Relaxed structures: amorphous SiO2/HfO2 with an oxide layer of 75% Cs and 25% Pa

Each slab has the added oxide between SiO2 below and HfO2 above. Learned potentials melted, quenched and relaxed it. DFT then relaxed only its middle, for up to 12 steps.

A slab (Cs6Hf24O104Pa2Si24), relaxed in r2SCAN:
160
Lattice="10.5 0 0 0 10.5 0 0 0 31" pbc="T T F"
O 1.498 8.148 5.444
O 9.318 9.075 5.546
O 4.139 8.991 5.574
O 6.758 9.815 5.813
O 3.448 6.298 5.864
Si 2.994 7.885 6.047
Si 0.307 8.926 6.235
O 0.81 10.486 6.338
Si 5.265 9.789 6.5
Si 8.231 9.89 6.472
O 5.073 0.924 6.674
O 8.931 0.849 6.863
O 4.364 3.748 6.904
O 0.397 2.699 7.116
Si 3.603 5.219 7.125
Si 0.012 1.104 7.227
Si 4.455 2.186 7.511
O 2.082 4.79 7.555
O 2.952 1.601 7.71
O 2.825 8.132 7.655
O 10.45 8.149 7.653
O 5.263 8.869 7.877
O 8.076 9.159 7.905
Si 1.056 3.74 8.225
O 4.382 6.175 8.232
O 8.307 6.559 8.324
Si 4.171 7.804 8.513
Si 9.045 8.014 8.483
O 0.596 0.721 8.725
O 5.297 2.321 8.91
Si 2.056 1.378 9.043
O 6.665 4.502 9.025
O 10.365 4.466 9.031
O 1.777 2.922 9.45
Si 7.535 5.781 9.519
Si 5.738 3.508 9.905
O 4.038 8.195 10.035
O 2.849 0.486 10.074
O 9.268 8.279 10.103
Cs 7.889 0.693 10.173
O 6.451 6.71 10.29
Si 10.054 4.589 10.636
O 8.654 5.411 10.63
O 4.373 3.929 10.68
O 6.751 3.2 11.127
O 5.337 0.539 11.305
O 0.773 5.328 11.342
Si 3.788 0.488 11.413
O 9.725 3.223 11.465
Si 3.725 8.114 11.615
O 2.614 6.991 11.768
Si 9.154 8.318 11.788
Si 6.457 6.945 11.907
Si 3.87 3.353 12.14
O 3.25 1.858 12.215
O 7.577 8.055 12.172
O 3.302 9.58 12.166
O 9.448 9.853 12.267
Si 1.881 5.737 12.448
O 5.058 7.591 12.393
Si 6.624 3.864 12.614
O 6.659 5.492 12.63
O 2.79 4.399 12.65
O 9.985 7.292 12.665
Si 9.458 3.077 13.092
O 5.16 3.406 13.173
O 7.825 3.171 13.41
O 9.963 1.608 13.519
Si 9.492 0.036 13.79
O 10.093 4.253 13.942
O 1.589 6.128 13.974
Cs 5.418 10.481 14.337
O 0.258 9.82 14.554
O 8.155 10.473 14.609
Pa 10.141 6.415 14.775
O 8.376 6.652 15.435
Cs 2.151 3.095 15.454
Si 0.766 9.549 16.085
O 0.912 7.922 16.188
Cs 8.467 2.541 16.445
O 2.065 10.465 16.498
O 0.388 5.292 16.573
Cs 5.606 5.64 17.205
O 10.255 10.175 17.213
Cs 7.631 9.03 17.329
Pa 1.428 6.343 18.004
O 2.871 4.834 18.066
Hf 1.234 0.756 18.238
O 6.324 2.959 18.212
O 2.721 2.063 18.364
O 2.979 7.782 18.391
O 10.37 2.166 18.594
O 10.132 7.322 18.647
Hf 3.018 3.469 19.702
O 1.072 4.662 19.914
O 4.814 4.657 19.945
O 4.646 9.941 19.875
O 1.256 9.974 19.886
Hf 6.298 3.156 20.044
O 8.583 9.514 20.016
O 8.313 4.038 20.164
Hf 3.171 8.654 20.155
Hf 10.161 3.115 20.305
Hf 10.153 8.343 20.306
O 4.444 2.247 20.703
O 1.527 7.388 20.652
O 6.857 1.389 20.91
O 1.617 2.279 20.857
O 6.735 6.591 21.026
O 4.062 7.43 21.334
Hf 4.981 0.451 21.477
O 9.756 1.529 21.456
O 9.719 6.807 21.506
Hf 8.225 0.111 21.587
Hf 8.177 5.48 21.637
Hf 4.967 5.759 21.611
Hf 1.157 0.555 21.711
Hf 1.174 5.706 21.679
O 2.971 4.732 21.98
O 2.991 10.06 21.994
O 10.129 4.347 22.135
O 10.166 9.601 22.138
O 6.504 4.294 22.172
O 6.507 9.709 22.197
O 1.29 0.385 23.777
O 4.775 0.377 23.772
O 8.295 0.379 23.777
O 1.292 5.634 23.772
O 4.791 5.63 23.775
O 8.273 5.633 23.777
O 1.285 3.111 23.974
O 4.784 3.101 23.958
O 8.28 3.107 23.964
O 1.29 8.357 23.964
O 4.788 8.353 23.966
O 8.292 8.357 23.974
Hf 3.038 4.224 24.255
Hf 6.53 4.226 24.259
Hf 10.033 4.222 24.257
Hf 3.039 9.475 24.258
Hf 6.538 9.468 24.256
Hf 10.042 9.476 24.263
Hf 1.286 1.638 25.361
Hf 4.782 1.637 25.353
Hf 8.283 1.64 25.355
Hf 1.29 6.89 25.355
Hf 4.787 6.886 25.359
Hf 8.286 6.886 25.361
O 3.034 0.346 25.733
O 6.533 0.346 25.719
O 10.04 0.348 25.735
O 3.039 5.597 25.727
O 6.532 5.594 25.737
O 10.035 5.597 25.723
O 3.039 2.789 25.784
O 6.53 2.787 25.784
O 10.028 2.787 25.783
O 3.037 8.039 25.785
O 6.537 8.036 25.786
O 10.042 8.037 25.786

A slab (Cs6Hf24O104Pa2Si24), relaxed in r2SCAN:
160
Lattice="10.5 0 0 0 10.5 0 0 0 30" pbc="T T F"
O 9.98 6.447 5.096
O 8.835 9.25 5.117
O 1.002 4.284 5.442
O 8.344 1.584 5.524
Si 9.176 7.733 5.735
O 8.813 4.104 5.838
O 4.013 0.08 5.898
O 3.7 4.014 5.86
Si 10.143 5.045 5.937
O 7.734 7.048 5.927
O 5.351 8.254 5.891
Si 8.335 0.041 6.046
O 2.123 1.965 5.963
O 6.27 3.27 6.108
Si 2.203 3.553 6.268
O 1.362 9.98 6.322
Si 7.845 2.907 6.359
O 6.756 10.362 6.385
O 5.545 5.747 6.478
Si 5.262 9.753 6.514
Si 2.582 0.539 6.55
Si 6.294 7.138 6.608
Si 5.084 4.227 6.676
O 10.095 8.07 7.031
O 9.394 0.018 7.301
Si 0.196 9.522 7.387
O 10.331 5.324 7.539
O 1.98 3.914 7.856
O 7.871 2.614 7.974
O 2.798 0.661 8.149
O 4.989 9.603 8.101
O 4.756 4.007 8.246
O 6.611 7.559 8.155
Si 0.583 4.335 8.586
O 10.26 2.956 8.758
O 0.914 9.46 8.835
Si 5.979 8.739 9.072
Si 8.804 2.592 9.333
Si 2.102 10.402 9.52
O 7.111 9.706 9.638
Si 4.798 4.365 9.775
O 0.784 5.177 9.893
O 8.559 1.181 10.019
O 4.03 5.727 10.265
O 5.375 7.974 10.334
O 4.223 3.022 10.431
O 6.327 4.526 10.351
O 1.77 1.175 10.522
O 2.684 9.194 10.486
O 8.771 3.597 10.643
Si 7.373 0.355 10.77
O 5.991 1.21 10.985
Cs 9.211 7.782 11.048
Si 4.684 6.878 11.265
Si 1.229 5.119 11.431
Si 4.932 2.213 11.644
O 2.029 3.709 11.682
O 1.724 6.63 11.658
Si 2.114 2.045 11.881
Si 2.3 8.243 11.853
Si 6.406 4.657 11.983
O 7.858 10.277 12.128
Si 9.124 3.92 12.201
O 10.368 4.956 12.317
O 5.658 6.054 12.274
O 3.798 7.722 12.296
O 3.627 1.619 12.389
O 5.655 3.343 12.6
O 7.838 4.795 12.674
O 1.405 8.943 12.897
O 1.191 1.727 13.14
O 9.302 2.713 13.221
O 8.248 7.959 13.653
Si 10.357 1.769 14.108
Hf 8.021 9.776 14.131
O 9.734 0.333 14.272
Cs 0.138 6.941 14.832
O 6.257 10.484 14.843
Cs 5.816 7.159 14.953
O 0.236 2.468 15.511
Cs 3.359 3.537 15.542
Cs 2.587 10.003 15.635
O 8.058 9.253 16.121
Cs 7.701 4.069 16.349
Hf 6.323 10.431 16.853
O 3.969 6.027 17.01
O 4.882 1.404 17.055
O 5.04 8.831 17.119
O 0.06 0.051 17.271
O 7.749 1.366 17.571
Hf 0.281 1.998 17.57
O 10.105 7.444 17.63
Hf 9.203 9.207 17.734
O 2.178 2.263 17.963
O 9.946 3.739 18.143
Pa 4.386 7.268 18.453
O 7.303 9.389 18.585
O 6.499 6.547 18.71
Hf 3.945 1.498 18.788
O 2.292 7.753 18.928
O 3.326 10.195 18.908
O 6.683 3.803 19.094
O 9.794 1.685 19.528
Hf 7.498 1.905 19.468
Hf 0.31 7.065 19.465
O 5.775 0.847 19.671
O 1.248 5.262 19.728
O 9.906 9.047 19.673
O 9.139 5.727 20.018
Hf 10.1 3.858 20.143
O 4.453 5.656 20.191
Pa 6.963 5.45 20.325
O 3.997 2.836 20.375
Hf 2.644 9.24 20.49
Hf 6.623 9.449 20.467
Hf 2.876 4.393 20.6
O 4.676 8.533 20.724
Hf 10.042 0.113 20.838
O 1.468 0.27 20.864
O 7.983 0.405 20.917
O 1.224 3.095 21.05
O 8.24 3.264 20.965
O 7.687 7.832 21.017
O 1.177 7.935 21.112
O 2.886 4.173 22.63
O 6.39 4.177 22.633
O 9.887 4.174 22.627
O 2.901 9.426 22.638
O 6.396 9.428 22.643
O 9.892 9.423 22.64
O 9.892 1.649 22.821
O 2.892 1.65 22.828
O 6.392 1.654 22.834
O 2.892 6.903 22.825
O 6.392 6.904 22.832
O 9.892 6.902 22.826
Hf 1.141 2.768 23.112
Hf 4.641 2.768 23.119
Hf 8.143 2.769 23.115
Hf 1.143 8.019 23.12
Hf 4.643 8.02 23.124
Hf 8.143 8.022 23.125
Hf 2.893 0.184 24.219
Hf 6.394 0.186 24.224
Hf 9.894 0.187 24.217
Hf 2.888 5.433 24.212
Hf 6.39 5.434 24.216
Hf 9.89 5.432 24.21
O 1.14 1.336 24.643
O 4.64 1.336 24.648
O 8.147 1.337 24.645
O 1.139 4.143 24.58
O 4.639 4.143 24.586
O 8.141 4.144 24.584
O 1.141 6.582 24.641
O 4.638 6.582 24.648
O 8.143 6.583 24.645
O 1.145 9.394 24.589
O 4.644 9.396 24.594
O 8.144 9.395 24.597

A slab (Cs6Hf24O104Pa2Si24), relaxed in r2SCAN:
160
Lattice="10.5 0 0 0 10.5 0 0 0 30" pbc="T T F"
O 6.786 10.088 5.059
O 1.712 0.873 5.187
O 9.535 0.22 5.264
O 4.285 0.281 5.252
O 4.627 8.132 5.318
O 7.779 2.079 5.618
O 3.583 2.873 5.611
O 4.343 5.45 5.565
O 2.183 6.984 5.633
Si 5.308 9.598 5.669
Si 8.001 0.454 5.797
Si 3.167 1.306 5.819
O 9.868 6.897 5.943
Si 0.483 0.132 5.999
Si 3.774 6.914 6.03
O 8.024 4.979 6.21
O 0.832 9.074 6.272
Si 4.42 4.039 6.393
Si 0.841 7.464 6.421
Si 7.532 3.424 6.542
O 5.934 3.531 6.6
Si 8.569 6.41 6.832
O 7.524 7.674 7.074
O 5.565 9.463 7.266
O 7.997 10.326 7.326
O 0.487 0.898 7.445
O 3.092 1.121 7.425
O 3.866 6.94 7.674
Si 7.041 9.083 7.828
O 8.294 2.97 7.893
O 3.903 4.361 7.908
O 1.005 6.893 7.945
O 9.058 6.115 8.343
Si 1.804 0.98 8.39
Si 3.947 5.738 8.781
Si 10.474 6.413 9.111
O 2.223 10.084 9.097
O 6.489 1.268 9.227
Si 7.848 2.223 9.282
O 7.117 9.177 9.447
O 1.641 2.065 9.568
O 0.07 4.921 9.759
O 2.645 5.54 9.793
O 8.981 1.286 9.934
O 5.136 5.983 9.854
O 4.77 9.704 9.997
Si 6.228 10.413 10.107
O 7.41 3.511 10.19
O 0.105 7.507 10.309
Si 3.22 9.896 10.35
O 10.485 10.046 10.828
Si 2.189 1.914 11.108
O 3.368 0.808 11.199
O 2.43 8.752 11.174
Si 10.011 1.127 11.274
O 10.033 2.881 11.346
Si 10.231 4.435 11.255
Si 2.533 4.938 11.298
Si 0.753 8.686 11.331
O 2.867 3.341 11.443
Si 5.151 6.175 11.508
O 6.575 0.295 11.654
Si 7.458 4.06 11.69
O 8.818 4.987 11.909
O 6.208 5.014 12.033
O 1.065 5.055 12.031
O 1.062 1.327 12.091
O 5.481 7.579 12.074
O 3.701 5.65 12.151
Cs 8.173 8.006 12.216
O 8.997 0.793 12.552
O 7.294 2.783 12.695
Si 7.425 1.122 12.829
O 0.495 8.332 12.853
Cs 4.525 3.116 13.942
Cs 4.434 9.434 13.898
O 6.944 0.712 14.267
Cs 0.781 6.211 14.772
Cs 0.047 10.427 14.784
O 8.314 6.028 15.714
O 2.306 4.049 15.769
Cs 7.735 2.913 16.13
O 4.038 1.734 17.008
Pa 7.292 6.991 16.98
O 0.683 1.783 17.182
Hf 2.384 2.918 17.19
O 5.928 5.306 17.218
O 5.735 8.345 17.174
O 9.219 8.595 17.319
O 3.7 3.589 18.742
Hf 4.852 1.512 18.773
O 8.938 6.447 18.846
O 3.859 6.824 18.883
O 3.769 10.183 18.856
O 1.148 10.277 18.945
Hf 0.07 1.618 19.041
O 6.22 3.162 19.023
O 1.205 3.541 18.971
Hf 5.098 5.119 19.023
O 1.023 6.677 19.045
Pa 10.262 8.58 19.004
O 6.257 10.443 18.996
O 6.406 6.901 19.135
Hf 5.023 8.588 19.118
O 9.154 3.161 19.278
O 9.108 0.272 19.407
Hf 10.274 5.005 19.531
O 3.648 1.631 20.463
Hf 2.571 3.418 20.546
Hf 7.534 3.384 20.514
Hf 2.533 6.819 20.482
Hf 7.518 10.248 20.518
Hf 2.507 10.28 20.471
Hf 7.735 6.757 20.593
O 8.784 8.495 20.585
O 3.594 8.551 20.743
O 3.648 5.106 20.771
O 1.081 1.63 20.894
O 6.332 5.045 20.879
O 1.067 8.581 20.926
O 1.101 5.047 21.05
O 8.878 5.065 20.964
O 6.285 8.607 20.962
O 6.756 1.577 21.059
O 2.276 3.33 22.657
O 7.527 3.326 22.653
O 2.277 6.829 22.655
O 7.526 6.825 22.653
O 2.276 10.327 22.656
O 7.525 10.325 22.654
O 4.997 6.825 22.849
O 4.997 10.326 22.849
O 4.999 3.325 22.85
O 10.248 3.326 22.852
O 10.248 6.828 22.85
O 10.248 10.328 22.851
Hf 0.86 1.577 23.14
Hf 6.11 1.576 23.136
Hf 0.861 5.079 23.14
Hf 6.112 5.076 23.136
Hf 0.862 8.578 23.138
Hf 6.11 8.576 23.136
Hf 3.526 3.326 24.241
Hf 8.774 3.325 24.239
Hf 3.524 6.825 24.239
Hf 8.773 6.825 24.239
Hf 3.525 10.325 24.24
Hf 8.775 10.325 24.24
O 2.227 1.579 24.614
O 7.476 1.579 24.611
O 2.227 5.082 24.615
O 7.477 5.077 24.612
O 2.228 8.579 24.614
O 7.477 8.577 24.611
O 4.669 1.576 24.662
O 9.919 1.575 24.663
O 4.669 5.075 24.661
O 9.918 5.076 24.661
O 4.67 8.575 24.659
O 9.919 8.576 24.663

A slab (Cs6Hf24O104Pa2Si24), relaxed in r2SCAN:
160
Lattice="10.5 0 0 0 10.5 0 0 0 30" pbc="T T F"
O 10.209 9.089 5.215
O 7.659 10.104 5.205
O 9.969 1.146 5.302
O 5.818 1.536 5.32
O 5.078 9.391 5.28
O 4.571 6.675 5.396
O 2.568 8.235 5.415
O 1.618 2.688 5.565
Si 9.177 10.267 5.735
Si 6.171 0 5.781
O 4.926 4.071 5.767
O 2.42 5.132 5.807
Si 4.148 8.184 5.87
Si 1.2 8.951 5.929
O 1.77 10.483 5.941
O 7.561 3.459 5.955
Si 0.911 1.338 6.072
Si 6.017 2.934 6.159
Si 4.015 5.354 6.184
Si 1.333 4.062 6.4
O 10.188 4.301 6.407
Si 8.727 3.839 7.044
O 0.701 8.116 7.233
O 6.209 0.022 7.411
O 9.097 10.41 7.375
O 4.386 8.223 7.492
O 0.667 1.459 7.671
O 5.759 2.565 7.73
O 4.184 5.686 7.793
O 1.819 3.884 7.922
O 8.077 5.046 7.905
O 8.884 2.545 8.017
Si 9.695 1.157 8.261
Si 5.887 1.155 8.521
Si 4.749 7.035 8.552
O 6.361 6.863 8.762
Si 0.97 7.788 8.768
O 1.441 6.244 8.937
Si 6.996 5.373 9.086
O 4.569 0.608 9.24
O 2.116 8.891 9.165
Si 1.816 4.706 9.349
O 5.75 4.342 9.421
O 7.047 1.328 9.648
O 9.863 0.719 9.783
O 10.307 8.008 9.889
O 4.173 7.609 10.017
O 3.265 4.786 10.099
O 0.814 4.016 10.407
O 7.75 5.354 10.514
Si 2.98 8.649 10.507
Si 4.603 4.056 10.584
Si 4.403 0.864 10.825
O 4.204 2.489 10.862
O 3.448 10.08 11.196
Si 7.127 1.446 11.273
Si 9.924 0.672 11.396
Si 0.255 8.167 11.464
O 1.907 7.957 11.554
O 5.747 0.704 11.749
O 7.316 2.976 11.744
Si 7.087 4.586 11.801
O 8.358 0.613 11.879
O 5.43 4.721 11.859
O 0.018 9.733 11.895
O 0.169 1.965 11.972
Si 0.838 3.52 12.015
O 9.928 7.108 12.349
Cs 6.775 8.249 12.609
O 2.209 3.534 12.747
O 10.227 4.492 12.758
O 7.818 5.351 12.998
Si 9.414 5.791 13.272
Cs 3.127 0.863 14.11
O 5.1 9.2 14.432
Cs 3.504 6.054 14.459
O 9.423 6.233 14.781
O 6.148 6.702 15.454
Cs 5.989 2.957 15.897
Cs 0.448 3.466 16.029
Cs 0.525 8.888 16.039
Hf 7.829 6.302 16.29
Pa 5.341 8.931 16.377
O 4.729 0.457 16.51
O 2.019 0.989 16.586
O 3.513 7.955 16.598
O 8.248 4.38 16.715
O 8.204 8.18 16.736
Pa 3.158 0.908 18.19
O 4.406 2.904 18.317
O 7.061 6.261 18.338
O 9.542 6.218 18.416
O 4.488 9.347 18.422
O 9.617 2.538 18.479
O 1.861 2.889 18.508
O 4.377 6.044 18.488
O 1.843 6.069 18.5
O 1.897 9.459 18.503
O 7.064 9.759 18.545
O 9.631 9.779 18.511
O 7.121 2.552 18.568
Hf 8.432 4.32 18.75
Hf 3.157 7.759 18.792
Hf 8.438 8.023 18.814
Hf 8.436 0.906 19.036
Hf 3.175 4.44 19.015
O 4.625 0.893 19.957
Hf 0.538 2.632 20.039
Hf 5.714 2.647 20.008
Hf 5.783 6.144 20.007
Hf 0.455 6.175 20.005
Hf 0.575 9.674 20.041
Hf 5.724 9.621 20.07
O 9.906 4.395 20.178
O 4.604 7.83 20.307
O 9.896 7.945 20.251
O 1.871 0.913 20.352
O 9.847 0.911 20.439
O 4.623 4.387 20.417
O 7.148 4.446 20.393
O 7.146 7.901 20.447
O 1.897 7.846 20.483
O 7.098 0.892 20.562
O 1.885 4.421 20.563
O 0.738 2.647 22.158
O 5.989 2.65 22.162
O 5.992 6.148 22.161
O 0.743 6.15 22.161
O 0.741 9.652 22.161
O 5.992 9.651 22.163
O 3.267 2.65 22.36
O 8.518 2.648 22.358
O 3.271 6.148 22.359
O 8.52 6.149 22.356
O 3.27 9.65 22.359
O 8.518 9.649 22.365
Hf 2.156 0.898 22.644
Hf 7.406 0.899 22.647
Hf 2.156 4.399 22.645
Hf 7.406 4.399 22.645
Hf 2.158 7.899 22.645
Hf 7.407 7.898 22.646
Hf 4.742 2.648 23.749
Hf 9.993 2.647 23.745
Hf 4.744 6.147 23.748
Hf 9.993 6.147 23.746
Hf 4.744 9.649 23.747
Hf 9.996 9.648 23.749
O 0.791 0.9 24.118
O 6.04 0.9 24.12
O 0.789 4.398 24.116
O 6.039 4.398 24.118
O 0.791 7.9 24.117
O 6.04 7.897 24.119
O 3.598 0.899 24.171
O 8.85 0.901 24.173
O 3.597 4.399 24.173
O 8.848 4.399 24.169
O 3.6 7.899 24.17
O 8.849 7.896 24.172

A slab (Cs6Hf24O104Pa2Si24), relaxed in r2SCAN:
160
Lattice="10.5 0 0 0 10.5 0 0 0 31" pbc="T T F"
O 7.376 3.233 5.31
O 6.539 0.26 5.718
Si 7.037 1.801 6.095
O 9.09 5.178 6.21
O 6.461 5.6 6.264
Si 7.638 4.477 6.351
O 8.537 1.467 6.623
O 4.227 7.091 6.723
O 10.352 9.984 6.679
O 5.668 2.308 6.835
O 6.605 8.215 6.782
O 0.634 2.072 6.903
O 10.481 7.232 6.938
Si 6.073 9.755 6.934
Si 5.798 6.813 7.093
O 4.453 9.65 7.071
Si 9.944 0.983 7.209
O 2.06 8.692 7.205
O 3.15 3.108 7.3
O 0.946 4.693 7.311
Si 10.15 5.696 7.335
Si 3.575 8.362 7.541
Si 0.469 8.68 7.455
Si 1.544 3.213 7.641
O 7.687 3.846 7.849
Si 4.573 2.698 7.96
O 6.627 10.364 8.35
O 5.784 6.479 8.7
O 9.738 0.863 8.81
O 9.519 5.755 8.828
O 4.537 1.378 8.916
O 5.279 3.87 8.875
O 0.088 8.867 9.037
O 3.736 7.984 9.13
O 1.504 2.949 9.228
Si 6.876 3.673 9.233
Si 5.978 0.838 9.482
O 6.956 2.129 9.822
Si 0.085 10.342 9.799
Si 4.779 6.976 9.858
O 1.49 0.563 10.104
O 7.39 4.857 10.211
Si 8.83 5.661 10.274
O 4.088 5.707 10.503
O 5.467 0.092 10.829
Si 1.914 2.077 10.788
O 7.58 9.296 10.802
O 8.924 7.15 10.874
O 3.27 3.131 10.955
O 1.637 5.226 11.136
O 5.399 7.87 11.061
O 10.02 9.746 11.235
Si 3.172 4.694 11.351
O 9.539 4.73 11.359
Si 8.861 8.63 11.512
Si 6.119 9.26 11.467
O 0.652 2.765 11.618
Si 0.496 4.335 11.867
Cs 2.442 8.542 12.194
O 2.449 1.181 12.251
O 3.531 4.921 12.912
Cs 6.084 2.392 12.994
O 8.642 8.465 13.106
O 6.21 9.448 13.054
O 0.556 4.696 13.448
Si 2.591 1.055 13.864
Si 7.262 8.652 14.068
O 6.577 7.179 14.207
O 3.376 2.43 14.448
O 3.269 10.226 14.357
O 7.766 4.843 14.457
O 1.113 1.125 14.691
Hf 9.646 4.357 14.799
Pa 3.165 4.455 14.987
O 9.369 2.436 15.221
O 5.244 5.086 15.216
Si 6.671 5.866 15.155
O 7.647 9.417 15.368
Si 0.352 2.018 15.796
Cs 10.405 8.659 15.815
O 1.063 3.503 15.905
O 2.01 5.938 15.87
O 9.801 5.521 16.319
O 7.19 6.317 16.624
Cs 7.345 1.021 17.105
O 3.447 4.065 17.181
O 0.22 1.333 17.254
Cs 3.19 10.355 17.361
Pa 1.215 5.251 17.797
O 6.835 3.954 17.904
Hf 8.374 5.314 17.889
O 9.853 3.896 18.257
O 2.449 6.871 18.336
Hf 4.97 3.884 18.433
O 10.033 6.752 18.424
Hf 0.023 2.121 19.156
O 4.88 2.086 19.338
O 1.682 3.433 19.417
O 4.699 5.443 19.611
O 1.304 0.695 19.745
O 8.808 1.234 19.724
O 8.255 5.668 19.909
O 1.139 5.75 20.238
Hf 2.602 7.246 20.269
Hf 9.786 7.166 20.373
O 3.246 9.085 20.358
O 8.661 8.807 20.581
O 0.931 8.27 20.886
Cs 5.839 8.511 21.131
O 10.127 3.376 21.165
Hf 8.575 0.123 21.314
Hf 4.957 1.9 21.294
O 6.41 3.478 21.319
Hf 1.52 4.127 21.287
Hf 1.752 10.176 21.303
O 3.602 3.486 21.534
Hf 8.357 4.506 21.535
Hf 5.027 5.014 21.538
O 6.674 0.787 21.866
O 3.329 6.194 21.895
O 10.359 0.533 22.008
O 3.333 0.824 21.953
O 6.766 5.933 22.034
O 9.829 5.961 21.994
O 1.489 4.71 23.615
O 4.983 4.711 23.614
O 8.486 4.715 23.609
O 1.484 9.961 23.612
O 4.992 9.962 23.61
O 8.482 9.963 23.612
O 1.485 1.986 23.812
O 4.989 1.986 23.805
O 8.486 1.991 23.796
O 1.489 7.236 23.807
O 4.986 7.238 23.803
O 8.486 7.239 23.805
Hf 3.236 0.873 24.095
Hf 6.738 0.871 24.094
Hf 10.234 0.873 24.096
Hf 3.237 6.121 24.099
Hf 6.735 6.123 24.095
Hf 10.236 6.124 24.095
Hf 1.486 3.459 25.199
Hf 4.988 3.456 25.196
Hf 8.486 3.457 25.191
Hf 1.486 8.707 25.195
Hf 4.988 8.707 25.195
Hf 8.485 8.708 25.196
O 3.238 2.308 25.622
O 6.741 2.306 25.619
O 10.231 2.309 25.622
O 3.236 4.749 25.573
O 6.735 4.748 25.565
O 10.235 4.751 25.566
O 3.238 7.559 25.623
O 6.735 7.557 25.622
O 10.236 7.559 25.621
O 3.236 10 25.564
O 6.735 9.999 25.57
O 10.231 10 25.567

A slab (Cs6Hf24O104Pa2Si24), relaxed in r2SCAN:
160
Lattice="10.5 0 0 0 10.5 0 0 0 30" pbc="T T F"
O 6.931 1.698 5.111
O 6.355 4.455 5.34
O 7.755 9.486 5.335
O 8.863 3.273 5.46
O 6.727 7.056 5.61
O 9.401 7.14 5.698
Si 7.271 3.165 5.755
Si 6.895 0.259 5.912
O 0.881 2.665 5.948
O 5.298 10.439 5.915
O 4.234 6.1 6.025
Si 8.002 7.991 5.997
Si 5.842 5.8 6.156
O 1.516 6.285 6.164
O 3.029 1.208 6.533
Si 10.006 3.238 6.597
O 3.01 3.944 6.555
Si 2.876 5.554 6.749
Si 10.464 6.344 6.704
Si 2.219 2.569 6.867
O 10.113 4.796 7.043
Si 4.367 0.51 7.118
O 7.133 3.147 7.368
O 7.339 0.576 7.471
O 8.03 8.326 7.581
O 6.109 5.636 7.743
O 9.803 2.257 7.915
O 5.075 1.674 8.021
O 10.271 7.116 8.128
O 4.183 9.731 8.08
Si 6.678 1.872 8.238
O 2.779 5.827 8.348
O 1.797 2.549 8.447
Si 8.895 7.682 8.786
Si 0.416 2.093 9.147
Si 6.181 6.384 9.138
O 5.382 7.761 9.193
O 7.79 6.532 9.434
Si 4.897 9.281 9.459
O 6.288 10.083 9.675
O 6.992 2.119 9.785
Si 3.503 5.542 9.807
O 0.585 0.667 9.903
O 5.144 5.393 9.997
O 9.008 8.642 10.113
O 0.189 3.266 10.268
O 2.738 4.249 10.448
O 0.691 5.916 10.465
O 1.272 8.622 10.516
Si 6.591 0.806 10.696
O 3.949 9.566 10.688
O 3.114 6.793 10.765
Si 1.173 4.396 10.897
Si 1.563 7.168 11.114
Si 1.073 10.133 11.128
O 8.049 0.418 11.272
O 5.246 1.122 11.502
Si 8.741 9.473 11.536
Cs 8.275 4.437 11.791
O 2.32 0.142 12.009
O 10.23 9.904 12.074
Si 4.12 10.48 12.157
O 0.988 4.34 12.494
O 1.343 7.008 12.714
O 7.798 8.738 12.673
O 5.163 9.192 12.752
Cs 4.968 6.08 13.076
O 4.072 0.745 13.64
Si 0.87 5.627 13.557
Si 6.542 9.468 13.614
O 6.922 0.517 13.684
O 6.802 3.324 13.879
O 9.957 5.696 14.193
O 4.076 3.668 14.345
Cs 9.938 1.623 14.514
Pa 5.577 2.017 14.634
O 2.117 5.425 14.579
O 6.312 8.893 15.123
Cs 2.924 8.769 15.175
Si 3.016 4.288 15.366
Cs 7.781 6.391 15.831
O 2.11 3.104 16.023
O 7.219 1.035 16.294
O 4.393 0.73 16.421
O 3.727 5.189 16.52
O 1.325 0.308 16.593
O 5.826 3.31 16.707
Hf 6.014 9.812 17.061
Hf 2.752 1.575 17.177
Cs 0.89 6.177 17.335
O 8.292 4.262 17.817
O 9.767 8.681 17.784
Pa 7.492 2.338 17.928
Hf 4.838 4.394 18.019
O 4.678 8.706 17.961
O 7.188 8.473 18.072
Hf 0.488 10.097 18.299
O 6.131 0.749 18.634
O 9.424 1.281 18.638
O 3.424 3.1 18.567
O 5.746 6.047 18.708
O 1.933 1.116 19.006
O 1.839 8.787 18.956
O 6.283 3.541 19.318
O 9.385 6.353 19.358
Hf 8.622 8.32 19.464
Hf 7.572 5.165 19.581
Hf 5.535 7.959 19.666
O 1.423 4.319 20.119
O 9.922 9.735 20.21
Hf 2.417 2.563 20.324
O 6.947 9.386 20.394
O 4.289 9.585 20.536
O 8.863 4.075 20.572
O 7.324 6.951 20.632
Hf 5.742 0.511 20.655
Hf 9.421 1.096 20.659
Hf 2.534 8.447 20.73
Hf 10.409 5.329 20.782
O 3.96 7.114 20.817
O 7.551 1.579 21.068
O 4.177 1.889 21.094
O 0.654 1.904 21.165
O 0.839 7.172 21.153
O 2.426 0.458 22.769
O 5.929 0.458 22.769
O 9.424 0.452 22.766
O 2.421 5.707 22.767
O 5.927 5.709 22.764
O 9.43 5.702 22.765
O 2.427 2.983 22.958
O 5.926 2.984 22.955
O 9.426 2.978 22.961
O 2.426 8.233 22.958
O 5.926 8.235 22.956
O 9.428 8.229 22.958
Hf 0.677 1.864 23.25
Hf 4.175 7.119 23.247
Hf 7.675 7.116 23.246
Hf 4.176 1.867 23.25
Hf 7.675 1.865 23.251
Hf 0.676 7.113 23.251
Hf 9.426 4.45 24.349
Hf 2.426 4.451 24.349
Hf 5.926 4.452 24.346
Hf 5.927 9.701 24.349
Hf 9.426 9.698 24.349
Hf 2.427 9.7 24.351
O 0.674 0.49 24.721
O 4.176 0.492 24.721
O 7.677 0.492 24.725
O 0.673 5.74 24.726
O 4.175 5.742 24.717
O 7.676 5.743 24.717
O 0.677 3.299 24.776
O 4.177 3.302 24.775
O 7.673 3.302 24.776
O 0.677 8.549 24.777
O 4.177 8.55 24.777
O 7.675 8.55 24.773
